Relaxed structures from a DFT study of Fe on Si's site at the 30° Shockley partial in Si (Fd-3m)

They can include metastable forms and reference structures, such as a clean host or a free molecule. Learned potentials proposed many of the starting structures, and made any amorphous part.

The defect in the dipole's cell (FeSi575, net moment 4 μB), relaxed in r2SCAN:
576
Lattice="20.5541 -18.8822 0.9265 19.5229 18.8822 -0.7957 0 0 15.3992" pbc="T T T"
Si 11.993 9.029 -0.31
Si 27.567 9.823 -0.273
Si 25.381 6.671 -0.182
Si 25.362 9.02 -0.189
Si 14.233 9.808 -0.198
Si 14.26 12.175 -0.177
Si 16.55 3.531 -0.082
Si 23.223 3.531 -0.072
Si 16.499 5.887 -0.148
Si 23.171 5.883 -0.127
Si 18.725 6.667 -0.122
Si 18.707 9.023 -0.137
Si 20.93 9.806 -0.136
Si 20.94 12.163 -0.107
Si 23.159 12.949 -0.135
Si 16.501 12.952 -0.115
Si 23.194 15.305 -0.069
Si 21.017 2.74 -0.044
Si 16.56 15.311 -0.043
Si 18.801 16.106 -0.02
Si 12.38 -0.411 0.142
Si 18.917 -0.399 0.085
Si 14.551 0.389 0.071
Si 21.122 0.386 0.065
Si 12.423 -2.779 0.266
Si 25.748 -2.755 0.276
Si 28.09 -6.664 0.421
Si 10.288 -6.036 0.432
Si 10.284 -3.727 0.435
Si 30.335 -5.878 0.543
Si 30.361 -3.505 0.519
Si 8.049 -6.728 0.55
Si 5.878 -2.773 0.668
Si 32.614 -2.731 0.844
Si 5.951 -0.392 0.846
Si 3.787 0.41 0.936
Si 39.541 -0.407 1.057
Si 37.346 0.395 1.103
Si 4.062 2.764 1.16
Si 6.33 3.53 1.244
Si 32.806 -0.382 1.264
Si 6.375 5.894 1.322
Si 33.106 3.602 1.418
Si 33.128 5.941 1.468
Si 8.624 6.646 1.525
Si 30.898 2.86 1.628
Si 28.699 6.704 1.59
Si 28.688 9.045 1.62
Si 10.88 9.824 1.598
Si 9.186 -0.624 1.717
Si 10.949 2.694 1.684
Si 13.135 5.879 1.687
Si 26.505 5.881 1.723
Si 15.358 9.028 1.741
Si 24.253 9.8 1.745
Si 13.173 3.516 1.766
Si 26.547 3.521 1.763
Si 19.841 5.88 1.812
Si 15.367 6.666 1.762
Si 22.058 6.664 1.799
Si 22.037 9.017 1.786
Si 17.59 9.808 1.785
Si 24.254 12.149 1.771
Si 17.608 12.168 1.813
Si 19.837 12.953 1.827
Si 28.81 -0.398 1.937
Si 17.678 2.743 1.866
Si 24.342 2.743 1.854
Si 19.895 3.526 1.87
Si 19.888 15.31 1.898
Si 22.113 16.108 1.879
Si 15.597 -0.401 2.045
Si 22.247 -0.405 1.997
Si 11.246 0.367 2.039
Si 17.802 0.39 2.008
Si 24.44 0.39 1.977
Si 17.957 -16.119 2.084
Si 20.184 -15.321 2.071
Si 20.236 -12.964 2.146
Si 20.175 -3.539 2.121
Si 15.726 -2.755 2.131
Si 22.392 -2.757 2.131
Si 15.817 -12.162 2.196
Si 22.466 -12.18 2.167
Si 15.819 -9.813 2.225
Si 22.484 -9.821 2.2
Si 18.035 -9.029 2.191
Si 18.014 -6.676 2.181
Si 24.706 -6.681 2.233
Si 13.57 -5.909 2.241
Si 20.231 -5.893 2.175
Si 13.527 -3.555 2.192
Si 26.9 -3.533 2.24
Si 30.872 0.602 2.245
Si 11.386 -9.071 2.34
Si 24.717 -9.042 2.251
Si 26.938 -5.895 2.317
Si 9.17 -2.884 2.326
Si 29.126 -2.716 2.334
Si 29.2 -9.854 2.413
Si 11.375 -6.731 2.366
Si 31.461 -6.683 2.494
Si 6.942 -5.956 2.494
Si 6.961 -3.617 2.543
Si 33.706 -5.913 2.67
Si 33.757 -3.549 2.747
Si 7.255 0.366 2.696
Si 36.02 -2.777 2.819
Si 2.715 -0.405 2.852
Si 0.523 0.399 2.901
Si 36.284 -0.42 3.026
Si 34.118 0.381 3.108
Si 7.476 2.706 3.152
Si 34.195 2.761 3.292
Si 32.025 6.714 3.412
Si 9.746 3.432 3.54
Si 29.787 3.711 3.519
Si 9.752 5.824 3.484
Si 29.785 6.02 3.529
Si 11.996 9.021 3.549
Si 11.989 6.643 3.588
Si 27.582 9.808 3.572
Si 14.317 2.736 3.734
Si 27.649 2.761 3.696
Si 16.494 5.882 3.704
Si 23.18 5.883 3.721
Si 18.72 6.665 3.729
Si 25.393 6.668 3.657
Si 18.706 9.022 3.712
Si 25.369 9.02 3.655
Si 14.233 9.809 3.656
Si 20.93 9.808 3.714
Si 14.258 12.177 3.681
Si 20.945 12.165 3.741
Si 16.499 12.952 3.742
Si 23.167 12.953 3.711
Si 27.69 0.393 3.839
Si 21.023 2.741 3.805
Si 16.543 3.525 3.772
Si 23.23 3.53 3.777
Si 16.554 15.311 3.818
Si 23.215 15.31 3.776
Si 18.792 16.106 3.838
Si 18.946 -0.397 3.93
Si 25.518 -0.403 3.93
Si 21.144 0.388 3.915
Si 21.272 -16.116 3.989
Si 16.879 -15.316 4.034
Si 23.515 -15.322 4.018
Si 19.055 -2.751 4.035
Si 12.228 -0.429 4.049
Si 14.441 0.386 3.954
Si 16.914 -12.96 4.103
Si 23.573 -12.963 4.095
Si 19.134 -12.173 4.081
Si 19.143 -9.817 4.113
Si 21.367 -9.034 4.121
Si 21.349 -6.678 4.109
Si 16.902 -5.894 4.107
Si 23.574 -5.899 4.142
Si 16.848 -3.541 4.057
Si 23.523 -3.543 4.079
Si 12.417 -2.776 4.124
Si 25.742 -2.749 4.125
Si 25.816 -12.188 4.164
Si 12.507 -9.837 4.236
Si 25.842 -9.821 4.19
Si 14.712 -9.031 4.16
Si 14.692 -6.682 4.154
Si 28.083 -9.042 4.31
Si 28.092 -6.662 4.267
Si 10.245 -5.917 4.288
Si 10.226 -3.555 4.298
Si 30.346 -3.458 4.314
Si 8.046 -6.727 4.4
Si 30.332 -5.847 4.368
Si 5.918 -2.792 4.51
Si 6.13 -0.429 4.634
Si 32.633 -2.738 4.661
Si 3.921 0.392 4.74
Si 30.93 0.607 4.704
Si 39.496 -0.408 4.947
Si 32.985 -0.404 5.007
Si 37.306 0.397 5.005
Si 4.081 2.756 5
Si 6.344 3.52 5.078
Si 33.132 3.612 5.237
Si 6.384 5.889 5.164
Si 30.931 2.863 5.348
Si 33.139 5.95 5.312
Si 8.63 6.647 5.37
Si 10.875 9.843 5.442
Si 10.921 2.68 5.549
Si 13.127 5.867 5.544
Si 28.693 6.727 5.488
Si 28.687 9.062 5.494
Si 13.158 3.5 5.623
Si 26.539 3.548 5.62
Si 26.498 5.901 5.582
Si 15.361 6.658 5.614
Si 22.061 6.665 5.645
Si 15.357 9.021 5.591
Si 22.037 9.017 5.634
Si 17.59 9.804 5.635
Si 24.252 9.8 5.589
Si 24.25 12.147 5.623
Si 28.986 -0.361 5.687
Si 17.684 2.744 5.714
Si 24.342 2.746 5.709
Si 19.899 3.527 5.719
Si 19.844 5.882 5.66
Si 17.613 12.163 5.662
Si 19.842 12.952 5.675
Si 19.897 15.309 5.742
Si 22.124 16.108 5.722
Si 17.829 0.392 5.838
Si 24.437 0.393 5.847
Si 17.954 -16.116 5.944
Si 20.181 -15.318 5.929
Si 15.633 -0.401 5.855
Si 22.244 -0.402 5.865
Si 20.235 -12.96 6
Si 15.825 -12.155 6.042
Si 22.465 -12.173 6.02
Si 18.038 -9.025 6.043
Si 18.014 -6.673 6.036
Si 20.231 -5.891 6.028
Si 13.535 -3.556 6.042
Si 20.176 -3.536 5.974
Si 15.733 -2.754 5.975
Si 22.392 -2.754 5.984
Si 11.089 0.348 5.989
Si 15.823 -9.806 6.075
Si 22.487 -9.813 6.05
Si 24.721 -9.032 6.102
Si 24.716 -6.669 6.081
Si 13.577 -5.908 6.084
Si 26.919 -3.509 6.082
Si 11.388 -9.067 6.166
Si 11.38 -6.731 6.168
Si 26.951 -5.878 6.161
Si 29.156 -2.689 6.158
Si 29.201 -9.852 6.262
Si 31.446 -6.655 6.335
Si 6.937 -5.96 6.348
Si 9.144 -2.874 6.304
Si 6.944 -3.623 6.421
Si 33.694 -5.902 6.524
Si 33.736 -3.534 6.603
Si 7.09 0.395 6.649
Si 35.998 -2.768 6.674
Si 2.777 -0.404 6.653
Si 0.584 0.399 6.715
Si 36.169 -0.403 6.915
Si 9.14 -0.621 6.96
Si 33.97 0.423 7.005
Si 7.446 2.725 7.022
Si 34.162 2.785 7.147
Si 29.846 3.562 7.344
Si 9.744 5.832 7.338
Si 32.031 6.72 7.259
Si 9.731 3.443 7.397
Si 29.828 5.919 7.367
Si 11.982 6.653 7.438
Si 11.99 9.035 7.395
Si 27.568 9.826 7.426
Si 27.66 2.772 7.534
Si 25.378 6.683 7.507
Si 25.36 9.029 7.504
Si 14.233 9.809 7.503
Si 14.259 12.176 7.524
Si 27.84 0.425 7.614
Si 14.331 2.735 7.58
Si 16.55 3.531 7.62
Si 23.226 3.531 7.627
Si 16.5 5.887 7.553
Si 23.173 5.884 7.573
Si 18.726 6.667 7.579
Si 18.708 9.023 7.563
Si 20.931 9.807 7.564
Si 20.94 12.163 7.593
Si 23.16 12.948 7.564
Si 16.501 12.952 7.586
Si 23.195 15.305 7.632
Si 25.634 -0.39 7.741
Si 21.02 2.741 7.656
Si 16.56 15.312 7.658
Si 18.802 16.107 7.681
Si 21.288 -16.115 7.834
Si 12.378 -0.411 7.843
Si 18.926 -0.397 7.794
Si 14.55 0.388 7.774
Si 21.135 0.388 7.779
Si 16.864 -15.315 7.888
Si 23.528 -15.322 7.86
Si 23.58 -12.962 7.94
Si 19.132 -12.172 7.933
Si 16.845 -3.535 7.91
Si 23.537 -3.531 7.926
Si 19.055 -2.749 7.889
Si 16.91 -12.958 7.955
Si 25.823 -12.191 8.009
Si 19.147 -9.814 7.964
Si 25.846 -9.821 8.037
Si 14.709 -9.031 8.011
Si 21.371 -9.029 7.972
Si 14.685 -6.681 8.007
Si 21.358 -6.672 7.959
Si 16.896 -5.889 7.96
Si 23.585 -5.889 7.99
Si 12.423 -2.779 7.966
Si 25.763 -2.74 7.97
Si 12.495 -9.816 8.087
Si 28.09 -6.654 8.117
Si 10.289 -6.034 8.131
Si 10.284 -3.726 8.134
Si 28.084 -9.036 8.158
Si 8.049 -6.725 8.25
Si 30.324 -5.827 8.221
Si 30.33 -3.433 8.172
Si 5.878 -2.774 8.368
Si 32.607 -2.72 8.526
Si 5.95 -0.392 8.547
Si 3.786 0.41 8.638
Si 39.552 -0.407 8.761
Si 37.361 0.397 8.808
Si 32.853 -0.376 8.93
Si 4.063 2.765 8.861
Si 6.331 3.532 8.944
Si 6.376 5.898 9.023
Si 33.122 3.618 9.112
Si 33.138 5.955 9.165
Si 8.625 6.652 9.225
Si 30.909 2.905 9.307
Si 28.703 6.723 9.295
Si 28.69 9.059 9.322
Si 10.873 9.852 9.293
Si 9.184 -0.624 9.416
Si 10.949 2.694 9.383
Si 26.536 3.577 9.447
Si 13.135 5.88 9.386
Si 26.5 5.921 9.417
Si 15.357 9.03 9.441
Si 24.254 9.799 9.445
Si 13.172 3.517 9.466
Si 19.843 5.881 9.512
Si 15.367 6.668 9.462
Si 22.06 6.665 9.499
Si 22.038 9.017 9.485
Si 17.59 9.809 9.485
Si 24.255 12.148 9.472
Si 17.607 12.169 9.513
Si 19.837 12.953 9.527
Si 28.841 -0.349 9.614
Si 17.68 2.743 9.567
Si 24.353 2.75 9.552
Si 19.898 3.526 9.57
Si 19.887 15.311 9.599
Si 22.113 16.107 9.58
Si 15.598 -0.4 9.746
Si 22.304 -0.394 9.699
Si 11.244 0.368 9.739
Si 17.804 0.391 9.71
Si 24.522 0.399 9.674
Si 17.962 -16.116 9.786
Si 20.188 -15.318 9.773
Si 20.239 -12.961 9.847
Si 20.191 -3.529 9.823
Si 15.727 -2.754 9.832
Si 22.412 -2.746 9.835
Si 30.919 0.635 9.832
Si 15.826 -12.152 9.895
Si 22.469 -12.175 9.868
Si 15.826 -9.804 9.925
Si 22.489 -9.814 9.9
Si 18.042 -9.022 9.891
Si 18.021 -6.669 9.882
Si 24.715 -6.669 9.932
Si 13.572 -5.905 9.941
Si 20.24 -5.884 9.876
Si 13.529 -3.552 9.893
Si 26.915 -3.511 9.938
Si 11.39 -9.063 10.041
Si 24.722 -9.033 9.951
Si 26.946 -5.877 10.015
Si 9.17 -2.884 10.026
Si 29.132 -2.673 10.03
Si 29.2 -9.845 10.113
Si 11.377 -6.725 10.067
Si 31.446 -6.641 10.185
Si 6.943 -5.957 10.195
Si 6.962 -3.618 10.243
Si 33.7 -5.904 10.365
Si 33.745 -3.541 10.439
Si 7.254 0.366 10.396
Si 36.013 -2.774 10.516
Si 2.715 -0.406 10.556
Si 0.524 0.399 10.607
Si 36.288 -0.419 10.726
Si 34.12 0.381 10.804
Si 7.476 2.707 10.852
Si 34.193 2.76 10.989
Si 32.034 6.723 11.112
Si 9.746 3.434 11.239
Si 29.802 3.731 11.216
Si 9.752 5.826 11.182
Si 29.797 6.036 11.231
Si 11.992 9.032 11.24
Si 11.987 6.65 11.283
Si 27.583 9.809 11.278
Si 14.317 2.736 11.432
Si 27.643 2.847 11.371
Si 16.494 5.883 11.403
Si 23.182 5.884 11.421
Si 18.721 6.665 11.429
Si 25.393 6.674 11.365
Si 18.706 9.023 11.411
Si 25.369 9.024 11.359
Si 14.231 9.814 11.354
Si 20.93 9.808 11.413
Si 14.252 12.184 11.378
Si 20.945 12.165 11.44
Si 16.495 12.954 11.441
Si 23.168 12.951 11.412
Si 27.804 0.519 11.534
Si 21.028 2.743 11.503
Si 16.543 3.525 11.47
Si 23.235 3.53 11.475
Si 16.547 15.314 11.516
Si 23.215 15.309 11.476
Si 18.787 16.106 11.537
Si 18.959 -0.396 11.624
Si 21.164 0.39 11.605
Si 21.273 -16.114 11.691
Si 16.878 -15.315 11.733
Si 23.516 -15.32 11.719
Si 19.06 -2.749 11.734
Si 12.226 -0.429 11.748
Si 25.623 -0.366 11.654
Si 14.439 0.386 11.652
Si 16.916 -12.959 11.803
Si 23.575 -12.96 11.796
Si 19.136 -12.17 11.781
Si 19.148 -9.812 11.813
Si 21.373 -9.026 11.821
Si 21.361 -6.667 11.81
Si 16.905 -5.89 11.807
Si 23.589 -5.882 11.843
Si 16.852 -3.538 11.756
Si 23.554 -3.521 11.784
Si 12.416 -2.775 11.823
Si 25.784 -2.721 11.836
Si 25.818 -12.183 11.865
Si 12.512 -9.829 11.937
Si 25.845 -9.814 11.889
Si 14.716 -9.026 11.86
Si 14.695 -6.678 11.854
Si 28.085 -9.031 12.011
Si 28.096 -6.647 11.968
Si 10.245 -5.915 11.989
Si 10.226 -3.554 11.998
Si 30.332 -3.398 12.046
Si 8.046 -6.726 12.103
Si 30.325 -5.809 12.074
Si 5.918 -2.792 12.21
Si 30.878 0.563 12.244
Si 6.13 -0.429 12.334
Si 32.632 -2.735 12.36
Si 3.922 0.392 12.441
Si 32.949 -0.4 12.687
Si 39.487 -0.407 12.651
Si 37.292 0.396 12.712
Si 4.081 2.756 12.7
Si 6.345 3.521 12.777
Si 33.108 3.583 12.934
Si 6.384 5.889 12.863
Si 30.904 2.801 13.035
Si 33.126 5.929 13.012
Si 8.63 6.648 13.069
Si 10.875 9.844 13.137
Si 10.921 2.681 13.248
Si 13.126 5.869 13.238
Si 28.698 6.717 13.195
Si 28.689 9.055 13.198
Si 13.158 3.501 13.32
Si 26.541 3.546 13.332
Si 26.499 5.899 13.29
Si 15.361 6.66 13.312
Si 22.061 6.664 13.345
Si 15.355 9.023 13.288
Si 22.037 9.016 13.334
Si 17.589 9.804 13.333
Si 24.253 9.797 13.295
Si 24.25 12.146 13.325
Fe 29.002 -0.376 13.403
Si 17.684 2.744 13.412
Si 24.343 2.748 13.411
Si 19.9 3.527 13.416
Si 19.845 5.881 13.359
Si 17.611 12.164 13.359
Si 19.841 12.952 13.373
Si 19.894 15.309 13.44
Si 22.122 16.108 13.42
Si 15.633 -0.401 13.55
Si 17.829 0.392 13.528
Si 24.454 0.394 13.541
Si 17.949 -16.117 13.644
Si 20.179 -15.318 13.629
Si 22.255 -0.401 13.557
Si 20.235 -12.959 13.7
Si 15.816 -12.167 13.742
Si 22.465 -12.17 13.72
Si 22.49 -9.809 13.75
Si 18.035 -9.03 13.742
Si 18.013 -6.676 13.734
Si 20.231 -5.892 13.727
Si 13.535 -3.557 13.741
Si 20.179 -3.537 13.671
Si 15.732 -2.755 13.672
Si 22.396 -2.753 13.682
Si 11.09 0.348 13.689
Si 15.818 -9.815 13.775
Si 24.725 -9.025 13.802
Si 24.725 -6.658 13.783
Si 13.576 -5.909 13.783
Si 26.957 -3.479 13.802
Si 11.388 -9.069 13.867
Si 11.379 -6.732 13.868
Si 26.963 -5.86 13.867
Si 29.202 -9.851 13.959
Si 31.445 -6.654 14.03
Si 6.937 -5.96 14.05
Si 9.144 -2.874 14.004
Si 29.217 -2.68 13.984
Si 6.944 -3.622 14.122
Si 33.692 -5.899 14.225
Si 33.732 -3.532 14.305
Si 7.091 0.394 14.349
Si 35.992 -2.767 14.376
Si 2.775 -0.405 14.352
Si 0.581 0.398 14.415
Si 36.129 -0.4 14.615
Si 9.141 -0.621 14.66
Si 33.911 0.417 14.712
Si 7.447 2.725 14.721
Si 34.146 2.776 14.849
Si 29.837 3.503 15.049
Si 9.745 5.831 15.036
Si 32.021 6.701 14.959
Si 9.731 3.442 15.095
Si 29.824 5.875 15.068
Si 11.984 6.649 15.134
Si 27.652 2.702 15.23
Si 27.774 0.328 15.327
Si 14.33 2.736 15.278
Si 21.286 -16.116 15.533
Si 25.569 -0.408 15.477
Si 16.851 -15.322 15.587
Si 23.526 -15.323 15.559
Si 23.579 -12.964 15.638
Si 19.126 -12.177 15.632
Si 16.841 -3.539 15.607
Si 23.526 -3.544 15.626
Si 19.05 -2.752 15.584
Si 16.903 -12.965 15.655
Si 25.821 -12.194 15.708
Si 19.142 -9.82 15.663
Si 25.844 -9.825 15.736
Si 14.703 -9.04 15.71
Si 21.367 -9.035 15.671
Si 14.681 -6.688 15.706
Si 21.352 -6.679 15.658
Si 16.892 -5.894 15.658
Si 23.577 -5.899 15.69
Si 12.49 -9.831 15.786
Si 28.082 -9.044 15.858
